Relaxed structures from a DFT study of the reaction O-SiH2I* + H2O → O-SiH2(OH)* + HI (co-reactant's ligand exchange; following O-H* + SiH2I2 → O-SiH2I* + HI; the grafted Si is bonded to one O of the surface) on α-cristobalite SiO2(101) with 4.9 single silanols per nm²

They can include metastable forms and reference structures, such as a clean host or a free molecule. Learned potentials proposed many of the starting structures, and made any amorphous part.

A slab (H17IO64Si33), relaxed in r2SCAN+rVV10 with the first 40 atoms held:
115
Lattice="12.8567 0 0 -2.0524 12.6918 0 0 0 25" pbc="T T F"
H 7.08 2.814 6
H 3.353 5.987 6
H -0.375 9.16 6
H 8.755 12.333 6
H 1.73 0.184 6.474
H 10.859 3.357 6.474
H 7.132 6.53 6.474
H 3.405 9.703 6.474
O 5.86 1.102 7.332
O 2.133 4.275 7.332
O 11.262 7.448 7.332
O 7.535 10.621 7.332
Si 6.589 2.542 7.355
Si 2.862 5.715 7.355
Si -0.866 8.888 7.355
Si 8.264 12.061 7.355
Si 2.254 0.294 7.843
O 9.266 0.518 7.774
Si 11.383 3.467 7.843
O 5.539 3.691 7.774
Si 7.656 6.64 7.843
O 1.812 6.864 7.774
Si 3.929 9.813 7.843
O 10.942 10.037 7.774
O 0 2.816 7.898
O 9.129 5.989 7.898
O 5.402 9.162 7.898
O 1.675 12.335 7.898
Si 5.232 0.017 8.345
O 2.383 1.84 8.29
Si 1.505 3.19 8.345
O 11.512 5.013 8.29
Si 10.634 6.363 8.345
O 7.785 8.186 8.29
Si 6.907 9.536 8.345
O 4.058 11.358 8.29
O 7.806 2.577 8.414
O 4.078 5.75 8.414
O 0.351 8.923 8.414
O 9.48 12.096 8.414
Si 9.108 1.721 8.849
Si 10.774 11.238 8.849
O 10.409 2.677 8.863
Si 5.378 4.892 8.852
O 6.679 5.848 8.863
Si 1.651 8.066 8.858
O 2.953 9.021 8.863
O -0.773 12.187 8.866
O 5.261 0.632 9.838
O 1.534 3.818 9.831
O 10.667 7.015 9.818
O 6.917 10.169 9.828
O 8.93 1.148 10.347
O 5.197 4.303 10.346
O 10.514 10.679 10.34
O 1.467 7.509 10.365
O 0.113 2.12 11.243
O 9.211 5.34 11.209
Si 4.603 0.392 11.288
Si 0.876 3.549 11.275
Si 9.996 6.756 11.255
O 5.469 8.537 11.29
Si 6.267 9.944 11.284
O 1.743 11.68 11.276
O 3.597 1.613 11.617
O -0.15 4.745 11.622
O 8.974 7.954 11.6
O 5.273 11.172 11.616
Si 9.425 1.372 11.872
Si 5.691 4.528 11.874
Si 1.935 7.695 11.909
Si 11.047 10.832 11.858
O -0.341 10.182 11.962
O 10.886 0.73 12.115
O 7.163 3.916 12.118
O 3.41 7.09 12.145
O 9.562 2.938 12.238
O 5.795 6.095 12.229
O 2.027 9.254 12.331
O -1.65 12.387 12.291
O 5.753 0.403 12.428
Si 12.434 1.085 12.377
O 2.032 3.556 12.409
Si 8.708 4.303 12.355
O 11.158 6.756 12.38
Si 4.956 7.465 12.402
O 7.447 9.96 12.389
Si 1.164 10.613 12.358
Si -0.385 5.888 12.749
O 8.358 0.63 12.826
Si 3.384 2.742 12.76
O 4.649 3.743 12.836
O 0.89 6.876 12.836
Si 8.745 9.071 12.753
O 10.031 10.05 12.843
Si 5.066 12.292 12.764
O -0.221 1.773 13.841
O 8.93 4.996 13.814
O 5.16 8.074 13.891
O 1.28 11.236 13.853
H 0.913 12.109 14.02
H 0.663 1.722 14.223
O 3.07 2.026 14.19
H 9.832 4.955 14.16
O -0.754 5.183 14.171
H 6.073 8.169 14.194
O 8.387 8.344 14.164
O 4.941 11.569 14.194
H 8.727 7.453 14.305
H -0.367 4.321 14.352
H 3.801 1.739 14.755
H 3.207 10.081 15.374
Si 4.242 11.102 15.572
H 5.292 10.691 16.522
I 5.209 0.378 16.618

A slab (H18O65Si33), relaxed in r2SCAN+rVV10 with the first 40 atoms held:
116
Lattice="12.8567 0 0 -2.0524 12.6918 0 0 0 25" pbc="T T F"
H 7.08 2.814 6
H 3.353 5.987 6
H -0.375 9.16 6
H 8.755 12.333 6
H 1.73 0.184 6.474
H 10.859 3.357 6.474
H 7.132 6.53 6.474
H 3.405 9.703 6.474
O 5.86 1.102 7.332
O 2.133 4.275 7.332
O 11.262 7.448 7.332
O 7.535 10.621 7.332
Si 6.589 2.542 7.355
Si 2.862 5.715 7.355
Si -0.866 8.888 7.355
Si 8.264 12.061 7.355
Si 2.254 0.295 7.843
O 9.267 0.518 7.774
Si 11.383 3.467 7.843
O 5.539 3.691 7.774
Si 7.656 6.64 7.843
O 1.812 6.864 7.774
Si 3.929 9.813 7.843
O 10.941 10.037 7.774
O 0 2.816 7.898
O 9.129 5.989 7.898
O 5.402 9.162 7.898
O 1.675 12.335 7.898
Si 5.232 0.017 8.345
O 2.383 1.84 8.29
Si 1.505 3.19 8.345
O 11.512 5.013 8.29
Si 10.634 6.363 8.345
O 7.785 8.186 8.29
Si 6.907 9.536 8.345
O 4.058 11.358 8.29
O 7.806 2.577 8.414
O 4.078 5.75 8.414
O 0.351 8.923 8.414
O 9.481 12.096 8.414
Si 9.109 1.722 8.846
O 10.408 2.679 8.861
Si 5.378 4.892 8.853
O 6.678 5.849 8.863
Si 1.648 8.065 8.851
O 2.954 9.018 8.866
Si 10.777 11.237 8.852
O -0.774 12.189 8.864
O 5.262 0.623 9.842
O 1.539 3.836 9.821
O 10.67 7.016 9.817
O 6.899 10.163 9.835
O 8.943 1.147 10.343
O 1.439 7.485 10.345
O 10.545 10.67 10.346
O 5.195 4.312 10.351
O 0.138 2.129 11.229
O 9.179 5.367 11.202
Si 4.611 0.386 11.297
Si 0.885 3.566 11.265
Si 9.989 6.767 11.251
O 5.466 8.543 11.326
Si 6.268 9.953 11.303
O 1.754 11.674 11.297
O 3.601 1.608 11.614
O -0.161 4.748 11.605
O 8.983 7.978 11.592
O 5.279 11.175 11.666
Si 9.443 1.398 11.862
Si 5.68 4.517 11.884
Si 1.917 7.667 11.879
Si 11.068 10.843 11.869
O -0.322 10.198 12.013
O 10.902 0.765 12.12
O 7.156 3.915 12.125
O 3.391 7.045 12.091
O 9.573 2.969 12.209
Si 8.7 4.319 12.347
O 5.789 6.088 12.254
O 2.046 9.223 12.292
O -1.646 12.402 12.274
O 5.764 0.415 12.434
Si 12.456 1.104 12.372
O 2.049 3.604 12.388
O 11.146 6.75 12.382
Si 4.922 7.44 12.382
O 7.453 9.964 12.4
Si 1.198 10.6 12.381
Si -0.398 5.878 12.744
O 8.372 0.672 12.818
Si 3.365 2.736 12.753
O 4.637 3.732 12.84
O 0.878 6.87 12.83
Si 8.758 9.083 12.758
O 10.04 10.066 12.848
Si 5.086 12.327 12.793
O -0.176 1.802 13.828
O 8.925 5.004 13.809
O 5.031 8.041 13.902
O 1.349 11.245 13.859
H 0.725 1.752 14.178
O 3.008 2.022 14.173
H 9.828 4.956 14.154
O -0.755 5.16 14.161
O 8.405 8.344 14.163
H -0.396 4.279 14.314
H 8.741 7.45 14.292
H 5.926 8.148 14.253
O 4.996 11.683 14.256
H 3.413 1.167 14.358
H 1.892 10.707 14.471
H 3.646 9.094 14.81
O 3.284 9.872 15.267
Si 4.418 11.011 15.613
H 5.56 10.407 16.328
H 3.71 12.03 16.411

A slab (H18O65Si33), relaxed in r2SCAN+rVV10 with the first 40 atoms held:
116
Lattice="12.8567 0 0 -2.0524 12.6918 0 0 0 25" pbc="T T F"
H 7.08 2.814 6
H 3.353 5.987 6
H -0.375 9.16 6
H 8.755 12.333 6
H 1.73 0.184 6.474
H 10.859 3.357 6.474
H 7.132 6.53 6.474
H 3.405 9.703 6.474
O 5.86 1.102 7.332
O 2.133 4.275 7.332
O 11.262 7.448 7.332
O 7.535 10.621 7.332
Si 6.589 2.542 7.355
Si 2.862 5.715 7.355
Si -0.866 8.888 7.355
Si 8.264 12.061 7.355
Si 2.254 0.295 7.843
O 9.267 0.518 7.774
Si 11.383 3.467 7.843
O 5.539 3.691 7.774
Si 7.656 6.64 7.843
O 1.812 6.864 7.774
Si 3.929 9.813 7.843
O 10.941 10.037 7.774
O 0 2.816 7.898
O 9.129 5.989 7.898
O 5.402 9.162 7.898
O 1.675 12.335 7.898
Si 5.232 0.017 8.345
O 2.383 1.84 8.29
Si 1.505 3.19 8.345
O 11.512 5.013 8.29
Si 10.634 6.363 8.345
O 7.785 8.186 8.29
Si 6.907 9.536 8.345
O 4.058 11.358 8.29
O 7.806 2.577 8.414
O 4.078 5.75 8.414
O 0.351 8.923 8.414
O 9.481 12.096 8.414
Si 9.109 1.722 8.848
Si 1.643 8.063 8.85
Si 10.779 11.239 8.846
O 10.409 2.679 8.862
Si 5.377 4.892 8.858
O 6.68 5.848 8.863
O 2.953 9.013 8.868
O -0.772 12.19 8.865
O 5.281 0.624 9.842
O 1.552 3.84 9.818
O 10.666 7.02 9.817
O 6.907 10.125 9.85
O 1.369 7.494 10.333
O 10.559 10.669 10.341
O 8.951 1.154 10.351
O 5.199 4.318 10.359
O 0.166 2.107 11.203
O 9.222 5.341 11.205
Si 4.656 0.358 11.303
Si 0.908 3.545 11.26
Si 10.022 6.745 11.263
Si 6.311 9.92 11.335
O 1.84 11.622 11.284
O 5.533 8.513 11.442
O 3.614 1.546 11.64
O -0.149 4.71 11.617
O 9.007 7.941 11.647
O 5.322 11.15 11.674
Si 1.936 7.613 11.843
Si -1.732 10.847 11.846
Si 9.467 1.387 11.868
Si 5.687 4.509 11.896
O 3.406 6.963 11.877
O -0.268 10.19 11.967
O 10.933 0.755 12.107
O 7.173 3.907 12.107
O 9.585 2.953 12.243
O 5.777 6.061 12.317
O 2.074 9.161 12.306
Si 1.259 10.55 12.347
O -1.598 12.4 12.262
O 5.809 0.388 12.44
Si 12.487 1.094 12.355
O 2.075 3.568 12.378
Si 8.711 4.307 12.351
O 11.193 6.736 12.376
Si 4.866 7.398 12.425
O 7.532 9.984 12.404
O 8.417 0.637 12.833
Si 3.385 2.697 12.757
O 4.665 3.676 12.838
Si -0.365 5.847 12.75
O 0.928 6.814 12.83
Si 8.835 9.098 12.76
O 10.118 10.067 12.842
Si 5.125 12.295 12.801
O -0.144 1.796 13.81
O 8.918 5.015 13.807
O 1.393 11.255 13.813
O 4.679 7.906 13.93
H 0.763 1.765 14.147
O 3.012 1.999 14.183
H 9.819 4.981 14.158
O -0.735 5.141 14.171
O 8.573 8.435 14.232
H -0.399 4.25 14.317
H 8.617 7.473 14.3
O 5.004 11.632 14.267
H 3.422 1.147 14.369
H 5.294 8.476 14.433
H 1.664 10.698 14.545
H 7.176 9.232 15.058
O 6.292 9.527 15.347
Si 5.944 11.122 15.506
H 7.198 11.906 15.544
H 5.132 11.271 16.726

A slab (H18O65Si33), relaxed in r2SCAN+rVV10 with the first 40 atoms held:
116
Lattice="12.8567 0 0 -2.0524 12.6918 0 0 0 25" pbc="T T F"
H 7.08 2.814 6
H 3.353 5.987 6
H -0.375 9.16 6
H 8.755 12.333 6
H 1.73 0.184 6.474
H 10.859 3.357 6.474
H 7.132 6.53 6.474
H 3.405 9.703 6.474
O 5.86 1.102 7.332
O 2.133 4.275 7.332
O 11.262 7.448 7.332
O 7.535 10.621 7.332
Si 6.589 2.542 7.355
Si 2.862 5.715 7.355
Si -0.866 8.888 7.355
Si 8.264 12.061 7.355
Si 2.254 0.295 7.843
O 9.267 0.518 7.774
Si 11.383 3.467 7.843
O 5.539 3.691 7.774
Si 7.656 6.64 7.843
O 1.812 6.864 7.774
Si 3.929 9.813 7.843
O 10.941 10.037 7.774
O 0 2.816 7.898
O 9.129 5.989 7.898
O 5.402 9.162 7.898
O 1.675 12.335 7.898
Si 5.232 0.017 8.345
O 2.383 1.84 8.29
Si 1.505 3.19 8.345
O 11.512 5.013 8.29
Si 10.634 6.363 8.345
O 7.785 8.186 8.29
Si 6.907 9.536 8.345
O 4.058 11.358 8.29
O 7.806 2.577 8.414
O 4.078 5.75 8.414
O 0.351 8.923 8.414
O 9.481 12.096 8.414
Si 10.775 11.238 8.845
Si 9.11 1.721 8.851
O 10.409 2.679 8.862
Si 5.378 4.891 8.854
O 6.679 5.849 8.861
Si 1.649 8.062 8.851
O 2.949 9.023 8.866
O -0.77 12.184 8.869
O 5.207 0.612 9.843
O 1.559 3.849 9.814
O 10.691 7.023 9.812
O 6.898 10.176 9.832
O 5.211 4.301 10.348
O 1.454 7.468 10.341
O 10.518 10.666 10.332
O 8.963 1.155 10.357
O 0.247 2.099 11.229
O 9.245 5.34 11.187
Si 0.937 3.564 11.267
Si 10.032 6.751 11.251
O 5.495 8.554 11.328
Si 6.304 9.954 11.318
Si 4.663 0.451 11.35
O 1.856 11.717 11.528
O -0.148 4.711 11.614
O 9.012 7.946 11.602
O 3.642 1.648 11.695
O 5.325 11.171 11.732
Si 11.09 10.815 11.834
Si 9.515 1.39 11.864
Si 5.732 4.535 11.867
Si 1.966 7.626 11.869
O -0.294 10.15 11.891
O 10.988 0.773 12.077
O 7.203 3.908 12.09
O 3.445 7.02 12.056
O 9.622 2.958 12.231
O 5.864 6.107 12.201
Si 8.743 4.307 12.336
O 2.066 9.188 12.283
O -1.586 12.36 12.267
O 5.919 0.559 12.355
Si 12.542 1.081 12.363
O 2.096 3.65 12.387
O 11.196 6.744 12.374
Si 4.969 7.441 12.388
O 7.516 9.956 12.388
Si 1.192 10.533 12.384
Si -0.36 5.855 12.742
Si 3.413 2.808 12.813
O 0.929 6.83 12.825
Si 8.804 9.059 12.761
O 10.103 10.028 12.845
Si 5.149 12.37 12.802
O 8.504 0.627 12.858
O 4.699 3.787 12.859
O -0.093 1.759 13.827
O 8.95 5.015 13.792
O 5.054 8.002 13.903
O 1.141 11.04 13.949
H 0.815 1.754 14.165
H 9.847 4.962 14.152
O -0.726 5.16 14.17
O 8.484 8.334 14.178
O 3.045 2.183 14.257
H -0.346 4.293 14.348
H 8.708 7.399 14.254
H 5.923 8.214 14.259
O 4.874 11.799 14.286
H 0.702 10.445 14.564
H 3.689 1.598 14.704
H 2.042 12.213 14.831
O 4.655 0.193 15.271
Si 4.125 12.373 15.625
H 6.882 0.867 16.152
H 4.096 11.257 16.591

A slab (H18O65Si33), relaxed in r2SCAN+rVV10 with the first 40 atoms held:
116
Lattice="12.8567 0 0 -2.0524 12.6918 0 0 0 25" pbc="T T F"
H 7.08 2.814 6
H 3.353 5.987 6
H -0.375 9.16 6
H 8.755 12.333 6
H 1.73 0.184 6.474
H 10.859 3.357 6.474
H 7.132 6.53 6.474
H 3.405 9.703 6.474
O 5.86 1.102 7.332
O 2.133 4.275 7.332
O 11.262 7.448 7.332
O 7.535 10.621 7.332
Si 6.589 2.542 7.355
Si 2.862 5.715 7.355
Si -0.866 8.888 7.355
Si 8.264 12.061 7.355
Si 2.254 0.294 7.843
O 9.266 0.518 7.774
Si 11.383 3.467 7.843
O 5.539 3.691 7.774
Si 7.656 6.64 7.843
O 1.812 6.864 7.774
Si 3.929 9.813 7.843
O 10.942 10.037 7.774
O 0 2.816 7.898
O 9.129 5.989 7.898
O 5.402 9.162 7.898
O 1.675 12.335 7.898
Si 5.232 0.017 8.345
O 2.383 1.84 8.29
Si 1.505 3.19 8.345
O 11.512 5.013 8.29
Si 10.634 6.363 8.345
O 7.785 8.186 8.29
Si 6.907 9.536 8.345
O 4.058 11.358 8.29
O 7.806 2.577 8.414
O 4.078 5.75 8.414
O 0.351 8.923 8.414
O 9.48 12.096 8.414
Si 1.649 8.063 8.85
Si 10.775 11.238 8.844
Si 9.11 1.721 8.851
O 10.409 2.678 8.862
Si 5.378 4.892 8.854
O 6.679 5.85 8.862
O 2.949 9.023 8.867
O -0.771 12.184 8.868
O 5.211 0.614 9.842
O 1.555 3.847 9.816
O 10.69 7.025 9.812
O 6.902 10.177 9.831
O 5.212 4.305 10.35
O 1.452 7.468 10.339
O 10.52 10.658 10.328
O 8.962 1.151 10.356
O 0.248 2.105 11.244
O 9.257 5.338 11.195
Si 0.942 3.567 11.276
Si 10.037 6.752 11.254
O 5.513 8.551 11.335
Si 6.315 9.955 11.319
Si 4.67 0.452 11.35
O 1.86 11.72 11.524
O -0.136 4.718 11.629
O 9.015 7.943 11.612
O 3.65 1.649 11.697
O 5.331 11.168 11.731
Si 11.101 10.81 11.826
Si 9.522 1.382 11.861
Si 5.74 4.534 11.867
Si 1.978 7.629 11.86
O -0.283 10.143 11.878
O 3.455 7.017 12.034
O 10.993 0.759 12.068
O 7.212 3.904 12.081
O 9.631 2.95 12.227
O 5.874 6.104 12.208
O -1.572 12.356 12.249
Si 8.752 4.299 12.336
O 2.084 9.191 12.271
O 5.925 0.555 12.356
Si 12.545 1.07 12.363
O 2.106 3.651 12.39
O 11.206 6.752 12.373
Si 4.976 7.437 12.386
O 7.53 9.965 12.386
Si 1.201 10.53 12.375
Si -0.349 5.87 12.748
Si 3.423 2.808 12.816
O 0.944 6.842 12.826
Si 8.814 9.064 12.764
O 10.118 10.026 12.843
Si 5.155 12.367 12.803
O 8.511 0.622 12.859
O 4.71 3.786 12.861
O -0.099 1.721 13.839
O 8.953 4.997 13.797
O 5.035 7.995 13.903
O 1.145 11.032 13.942
H 0.808 1.718 14.179
H 9.845 4.935 14.165
O -0.72 5.202 14.186
O 8.493 8.351 14.187
O 3.06 2.185 14.262
H 8.724 7.42 14.276
H 5.894 8.226 14.271
O 4.882 11.79 14.284
H -0.264 4.391 14.433
H 0.727 10.422 14.558
H 3.707 1.604 14.709
H 2.038 12.214 14.826
O 4.662 0.179 15.274
Si 4.115 12.315 15.632
H 6.884 0.765 16.23
H 4.042 11.152 16.54

A slab (H18O65Si33), relaxed in r2SCAN+rVV10 with the first 40 atoms held:
116
Lattice="12.8567 0 0 -2.0524 12.6918 0 0 0 25" pbc="T T F"
H 7.08 2.814 6
H 3.353 5.987 6
H -0.375 9.16 6
H 8.755 12.333 6
H 1.73 0.184 6.474
H 10.859 3.357 6.474
H 7.132 6.53 6.474
H 3.405 9.703 6.474
O 5.86 1.102 7.332
O 2.133 4.275 7.332
O 11.262 7.448 7.332
O 7.535 10.621 7.332
Si 6.589 2.542 7.355
Si 2.862 5.715 7.355
Si -0.866 8.888 7.355
Si 8.264 12.061 7.355
Si 2.254 0.295 7.843
O 9.267 0.518 7.774
Si 11.383 3.467 7.843
O 5.539 3.691 7.774
Si 7.656 6.64 7.843
O 1.812 6.864 7.774
Si 3.929 9.813 7.843
O 10.941 10.037 7.774
O 0 2.816 7.898
O 9.129 5.989 7.898
O 5.402 9.162 7.898
O 1.675 12.335 7.898
Si 5.232 0.017 8.345
O 2.383 1.84 8.29
Si 1.505 3.19 8.345
O 11.512 5.013 8.29
Si 10.634 6.363 8.345
O 7.785 8.186 8.29
Si 6.907 9.536 8.345
O 4.058 11.358 8.29
O 7.806 2.577 8.414
O 4.078 5.75 8.414
O 0.351 8.923 8.414
O 9.481 12.096 8.414
Si 9.109 1.722 8.846
O 10.408 2.68 8.862
Si 5.378 4.891 8.853
O 6.678 5.849 8.863
Si 1.648 8.065 8.851
O 2.954 9.017 8.866
Si 10.777 11.237 8.852
O -0.774 12.189 8.864
O 5.264 0.624 9.841
O 1.539 3.836 9.821
O 10.669 7.016 9.817
O 6.898 10.163 9.835
O 8.944 1.148 10.343
O 1.437 7.486 10.345
O 10.546 10.669 10.346
O 5.195 4.312 10.352
O 0.139 2.127 11.227
O 9.182 5.364 11.202
Si 4.613 0.384 11.296
Si 0.885 3.564 11.265
Si 9.99 6.765 11.252
O 5.469 8.537 11.324
Si 6.269 9.949 11.304
O 1.759 11.669 11.293
O 3.599 1.603 11.613
O -0.161 4.745 11.607
O 8.983 7.975 11.594
O 5.277 11.169 11.671
Si 9.444 1.396 11.862
Si 5.679 4.514 11.885
Si 1.916 7.666 11.88
Si 11.069 10.842 11.869
O -0.319 10.198 12.014
O 10.904 0.765 12.121
O 7.157 3.912 12.123
O 3.391 7.043 12.088
O 9.573 2.967 12.211
Si 8.7 4.316 12.347
O 5.787 6.084 12.258
O 2.047 9.22 12.298
O -1.645 12.4 12.275
O 5.767 0.414 12.431
Si 12.458 1.103 12.372
O 2.05 3.601 12.387
O 11.147 6.748 12.383
Si 4.922 7.438 12.381
O 7.454 9.962 12.4
Si 1.201 10.6 12.381
Si -0.397 5.875 12.744
O 8.374 0.667 12.818
Si 3.365 2.73 12.752
O 4.638 3.725 12.84
O 0.879 6.867 12.831
Si 8.759 9.081 12.758
O 10.042 10.062 12.847
Si 5.086 12.324 12.795
O -0.17 1.802 13.827
O 8.925 5.003 13.809
O 5.028 8.041 13.9
O 1.352 11.251 13.857
H 0.732 1.757 14.174
O 3.006 2.013 14.17
H 9.827 4.955 14.154
O -0.755 5.158 14.162
O 8.407 8.344 14.165
H 3.4 1.151 14.346
H -0.395 4.277 14.316
H 8.749 7.454 14.3
H 5.921 8.145 14.256
O 4.991 11.689 14.261
H 1.898 10.719 14.47
H 3.626 9.087 14.801
O 3.282 9.869 15.265
Si 4.45 10.974 15.611
H 5.604 10.319 16.26
H 3.795 11.976 16.472
